Relaxed structures: R-3 La4Ti3O12(0001) on P63/mmc BaNiO3(10-10)

2 cells of La4Ti3O12(0001) on 2 of BaNiO3(10-10), with [1-210] along [1-210]; the film is strained by +1.2% and −0.9% in the plane and +0.1% along its normal. The learned potential PET-MAD placed the film on the substrate, for up to three pairs of terminations. DFT then relaxed up to 6 Å on each side of the interface, with the rest of the substrate held and the rest of the film rigid, and the same atoms of each slab alone.

The interface (20 Ba, 24 La, 20 Ni, 132 O and 18 Ti atoms), relaxed in r2SCAN+rVV10:
214
Lattice="0 5.6156 0 -9.5271 0 0 0 0 64" pbc="T T F"
O -5.953 0.001 7.658
O -1.189 0.001 7.658
Ba -5.957 2.812 7.666
Ba -1.194 2.812 7.666
O -8.333 1.274 8.387
O -3.569 1.274 8.387
O -8.333 4.341 8.389
O -3.57 4.341 8.389
Ni -9.518 0.002 9.069
Ni -7.149 0.001 9.07
Ni -4.755 0.002 9.069
Ni -2.386 0.001 9.07
O -5.951 1.259 9.801
O -1.187 1.259 9.801
O -5.951 4.358 9.8
O -1.188 4.358 9.8
O -8.332 0.002 10.537
O -3.568 0.002 10.537
Ba -8.339 2.808 10.777
Ba -3.576 2.808 10.777
Ba -5.954 0 12.374
Ba -1.191 0 12.374
O -5.954 2.808 12.553
O -1.191 2.808 12.553
O -8.336 1.559 13.274
O -3.573 1.559 13.274
O -8.336 4.057 13.274
O -3.573 4.057 13.274
Ni -7.145 2.808 13.995
Ni -4.763 2.808 13.995
Ni -2.382 2.808 13.995
Ni 0 2.808 13.995
O -5.954 1.559 14.716
O -1.191 1.559 14.716
O -5.954 4.057 14.716
O -1.191 4.057 14.716
O -8.336 2.808 15.437
O -3.573 2.808 15.437
Ba -8.336 0 15.616
Ba -3.573 0 15.616
Ba -5.954 2.808 17.237
Ba -1.191 2.808 17.237
O -5.954 0 17.416
O -1.191 0 17.416
O -8.336 1.249 18.137
O -3.573 1.249 18.137
O -8.336 4.367 18.137
O -3.573 4.367 18.137
Ni -7.145 0 18.858
Ni -4.763 0 18.858
Ni -2.382 0 18.858
Ni 0 0 18.858
O -5.954 1.249 19.579
O -1.191 1.249 19.579
O -5.954 4.367 19.579
O -1.191 4.367 19.579
O -8.336 0 20.3
O -3.573 0 20.3
Ba -8.336 2.808 20.479
Ba -3.573 2.808 20.479
Ba -5.954 0 22.1
Ba -1.191 0 22.1
O -5.954 2.808 22.279
O -1.191 2.808 22.279
O -8.336 1.559 23
O -3.573 1.559 23
O -8.336 4.057 23
O -3.573 4.057 23
Ni -7.145 2.808 23.721
Ni -4.763 2.808 23.721
Ni -2.382 2.808 23.721
Ni 0 2.808 23.721
O -5.954 1.559 24.442
O -1.191 1.559 24.442
O -5.954 4.057 24.442
O -1.191 4.057 24.442
O -8.336 2.808 25.163
O -3.573 2.808 25.163
Ba -3.573 0.001 25.344
Ba -8.362 0 25.358
Ba -6.009 2.802 26.91
Ba -1.172 2.817 26.997
O -6.024 5.602 27.109
O -1.222 0.019 27.209
O -3.636 1.24 27.837
O -3.616 4.385 27.836
O -8.373 1.244 27.9
O -8.392 4.375 27.899
Ni -4.814 5.612 28.547
Ni -2.427 0.01 28.628
Ni -7.194 5.61 28.581
Ni -0.051 0.008 28.663
O -5.99 1.225 29.336
O -1.255 4.362 29.325
O -1.254 1.272 29.356
O -5.988 4.365 29.353
O -8.306 0.001 30.024
O -3.698 0.008 29.979
Ba -3.715 2.816 30.003
Ba -8.171 2.799 30.217
La -5.927 5.56 31.717
O -6.067 2.242 32.247
O -4.12 4.208 32.425
O -8.858 1.528 32.528
O -3.432 1.495 32.483
O -7.951 4.38 32.504
La -1.385 2.647 32.592
O -1.282 4.983 32.551
Ti -4.622 2.668 33.318
Ti -9.206 5.465 33.282
La -2.996 5.461 34.399
La -7.683 2.65 34.454
O -5.131 1.102 34.573
O -0.932 1.119 34.593
O -2.918 3.026 34.587
O -0.232 3.826 34.595
O -5.604 3.873 34.633
O -7.809 0.219 34.75
Ti -6.146 5.471 35.674
Ti -1.362 2.653 35.766
O -4.508 5.151 36.727
O -6.612 1.371 36.824
O -2.433 1.46 36.801
O -9.289 2.316 36.769
O -7.176 4.197 36.768
O -1.857 4.222 36.779
La -4.566 2.683 36.895
La -9.283 5.466 36.881
Ti -7.728 2.656 38.073
Ti -2.964 5.464 38.073
O -1.333 0.233 38.884
O -8.237 1.056 38.894
O -4.085 1.094 38.893
O -6.096 3.041 38.884
O -8.848 3.902 38.893
O -3.474 3.864 38.894
La -1.371 2.651 39.193
La -6.135 5.459 39.193
La -4.558 2.671 40.891
La -9.322 5.478 40.891
O -6.609 1.42 41.19
O -2.454 1.457 41.19
O -9.358 2.28 41.201
O -1.846 4.228 41.19
O -7.217 4.265 41.19
O -4.595 5.088 41.201
Ti -7.728 2.666 42.012
Ti -2.964 5.473 42.012
La -1.377 2.654 43.196
La -6.141 5.462 43.196
O -1.378 0.183 43.315
O -8.247 1.095 43.317
O -4.037 1.107 43.305
O -6.141 2.991 43.315
O -8.801 3.915 43.305
O -3.483 3.903 43.317
Ti -4.551 2.661 44.393
Ti -9.314 5.469 44.393
O -5.615 1.422 45.472
O -0.301 1.408 45.484
O -2.954 2.329 45.465
O -5.064 4.216 45.484
O -0.851 4.229 45.472
O -7.718 5.137 45.465
La -7.726 2.67 45.591
La -2.962 5.478 45.591
Ti -1.376 2.656 46.775
Ti -6.14 5.464 46.775
O -4.508 0.233 47.585
O -7.26 1.094 47.594
O -1.886 1.056 47.596
O -9.272 3.041 47.585
O -6.649 3.864 47.596
O -2.497 3.902 47.594
La -4.547 2.651 47.895
La -9.311 5.459 47.895
La -7.734 2.671 49.593
La -2.97 5.478 49.593
O -0.258 1.42 49.892
O -5.629 1.457 49.892
O -3.007 2.28 49.903
O -5.022 4.228 49.892
O -0.866 4.265 49.892
O -7.77 5.088 49.903
Ti -1.377 2.666 50.714
Ti -6.14 5.473 50.714
La -4.553 2.654 51.897
La -9.316 5.462 51.897
O -4.551 0.204 52.001
O -7.235 1.117 51.976
O -1.889 1.093 52.01
O -9.314 3.012 52.001
O -6.653 3.9 52.01
O -2.472 3.925 51.976
Ti -7.729 2.659 53.046
Ti -2.966 5.466 53.046
O -3.435 1.381 54.207
O -8.812 1.462 54.176
O -6.158 2.283 54.167
O -8.199 4.188 54.207
O -4.048 4.27 54.176
O -1.394 5.091 54.167
La -1.384 2.662 54.392
La -6.147 5.47 54.392
Ti -4.567 2.648 55.516
Ti -9.331 5.456 55.516
O -7.745 0.314 56.286
O -0.982 1.012 56.282
O -4.975 1.057 56.318
La -7.756 2.645 56.327
O -2.982 3.122 56.286
O -5.746 3.82 56.282
O -0.212 3.865 56.318
La -2.992 5.452 56.327

The strained slab of R-3 La4Ti3O12(0001) alone (24 La, 72 O and 18 Ti atoms), relaxed in r2SCAN+rVV10:
114
Lattice="0 5.6156 0 -9.5271 0 0 0 0 38.4" pbc="T T F"
O -8.899 1.455 7.26
O -3.355 1.513 7.298
O -6.118 2.194 7.298
La -1.352 2.682 7.254
O -8.124 4.313 7.301
O -4.142 4.27 7.265
O -1.355 5 7.298
La -6.124 5.49 7.255
Ti -4.538 2.679 8.073
Ti -9.302 5.485 8.074
La -7.714 2.666 9.225
La -2.951 5.474 9.221
O -7.697 0.229 9.418
O -5.052 1.068 9.425
O -0.885 1.134 9.391
O -2.934 3.038 9.419
O -5.651 3.938 9.395
O -0.289 3.878 9.428
Ti -1.369 2.669 10.541
Ti -6.132 5.476 10.541
O -6.632 1.399 11.61
O -2.441 1.421 11.577
O -9.303 2.316 11.58
O -7.205 4.231 11.578
O -1.869 4.205 11.613
O -4.54 5.125 11.581
La -4.546 2.67 11.691
La -9.311 5.478 11.691
Ti -7.73 2.657 12.88
Ti -2.967 5.465 12.88
O -1.335 0.234 13.691
O -8.24 1.057 13.701
O -4.087 1.095 13.7
O -6.099 3.042 13.691
O -8.851 3.902 13.7
O -3.476 3.865 13.701
La -1.374 2.652 14
La -6.138 5.46 14
La -4.561 2.671 15.698
La -9.324 5.479 15.698
O -6.612 1.421 15.997
O -2.456 1.458 15.997
O -9.361 2.281 16.008
O -1.849 4.229 15.997
O -7.22 4.266 15.997
O -4.597 5.089 16.008
Ti -7.731 2.666 16.819
Ti -2.967 5.474 16.819
La -1.38 2.655 18.003
La -6.143 5.463 18.003
O -1.38 0.184 18.122
O -8.249 1.096 18.124
O -4.04 1.108 18.112
O -6.144 2.991 18.122
O -8.803 3.916 18.112
O -3.486 3.904 18.124
Ti -4.553 2.662 19.2
Ti -9.317 5.47 19.2
O -5.617 1.423 20.279
O -0.303 1.409 20.291
O -2.957 2.33 20.272
O -5.067 4.217 20.291
O -0.854 4.23 20.279
O -7.721 5.138 20.272
La -7.728 2.67 20.398
La -2.965 5.478 20.398
Ti -1.379 2.657 21.582
Ti -6.142 5.465 21.582
O -4.511 0.234 22.392
O -7.263 1.095 22.401
O -1.889 1.057 22.402
O -9.275 3.042 22.392
O -6.652 3.865 22.402
O -2.499 3.902 22.401
La -4.55 2.652 22.702
La -9.313 5.46 22.702
La -7.737 2.671 24.4
La -2.973 5.479 24.4
O -0.261 1.421 24.699
O -5.632 1.458 24.699
O -3.009 2.281 24.709
O -5.024 4.229 24.699
O -0.869 4.266 24.699
O -7.773 5.089 24.709
Ti -1.379 2.666 25.521
Ti -6.143 5.474 25.521
La -4.556 2.655 26.704
La -9.319 5.463 26.704
O -4.553 0.205 26.808
O -7.238 1.117 26.783
O -1.892 1.093 26.817
O -9.317 3.012 26.808
O -6.655 3.901 26.817
O -2.474 3.925 26.783
Ti -7.732 2.659 27.853
Ti -2.968 5.467 27.853
O -3.438 1.381 29.014
O -8.814 1.462 28.983
O -6.161 2.284 28.974
O -8.201 4.189 29.014
O -4.051 4.27 28.983
O -1.397 5.092 28.974
La -1.387 2.663 29.2
La -6.15 5.47 29.2
Ti -4.57 2.649 30.323
Ti -9.333 5.457 30.323
O -7.748 0.315 31.093
O -0.985 1.013 31.089
O -4.978 1.058 31.125
La -7.758 2.645 31.133
O -2.985 3.122 31.093
O -5.749 3.821 31.089
O -0.214 3.866 31.125
La -2.995 5.453 31.133
